Relaxed crystal structures

La2PdSe4 (I4/mmm), relaxed in r2SCAN+rVV10:
{"group": "I4/mmm", "cell": {"a": 4.988, "c": 14.997}, "sites": [["La", "4e", 0, 0, 0.3582], ["Pd", "2a", 0, 0, 0], ["Se", "4c", 0, 0.5, 0], ["Se", "4d", 0, 0.5, 0.25]]}

La2PdSe4 (P21/c), relaxed in r2SCAN+rVV10:
{"group": "P2_1/c", "cell": {"a": 4.273, "b": 10.641, "c": 7.766, "beta": 93.47}, "sites": [["Pd", "2a", 0, 0, 0], ["La", "4e", 0.2476, 0.337, 0.1724], ["Se", "4e", 0.2474, 0.0451, 0.2954], ["Se", "4e", -0.2453, 0.2077, 0.9533]]}

Lu2PdSe4 (P21/c), no spin, relaxed in r2SCAN+rVV10:
{"group": "P2_1/c", "cell": {"a": 3.849, "b": 10.733, "c": 7.415, "beta": 93.48}, "sites": [["Pd", "2a", 0, 0, 0], ["Lu", "4e", 0.2402, 0.3401, 0.1688], ["Se", "4e", 0.261, 0.0312, 0.3118], ["Se", "4e", -0.2449, 0.2103, 0.9511]]}

La2PdSe4 (I-42d), relaxed in r2SCAN+rVV10:
{"group": "I-42d", "cell": {"a": 8.702, "c": 9.474}, "sites": [["Pd", "4a", 0, 0, 0], ["La", "8d", 0.6444, 0.25, 0.125], ["Se", "16e", 0.9329, 0.2818, 0.9404]]}

La2PdSe4 (P4/mmm), relaxed in r2SCAN+rVV10:
{"group": "P4/mmm", "cell": {"a": 6.915, "c": 3.905}, "sites": [["La", "2e", 0, 0.5, 0.5], ["Pd", "1a", 0, 0, 0], ["Se", "4j", 0.2502, 0.2502, 0]]}

La2PdSe4 (I4/mmm), relaxed in r2SCAN+rVV10:
{"group": "I4/mmm", "cell": {"a": 6.914, "c": 7.81}, "sites": [["La", "4d", 0, 0.5, 0.25], ["Pd", "2a", 0, 0, 0], ["Se", "8h", 0.2499, 0.2499, 0]]}

La2PdSe4 (Pna21), relaxed in r2SCAN+rVV10:
{"group": "Pna2_1", "cell": {"a": 15.51, "b": 4.266, "c": 10.632}, "sites": [["Pd", "4a", 0.8753, 0.0185, 0], ["La", "4a", 0.9608, 0.2657, 0.3352], ["La", "4a", 0.7893, 0.7802, 0.6632], ["Se", "4a", 0.0229, 0.2363, 0.0436], ["Se", "4a", 0.7287, 0.7958, 0.9531], ["Se", "4a", 0.8512, 0.7779, 0.2078], ["Se", "4a", 0.8986, 0.2567, 0.7914]]}
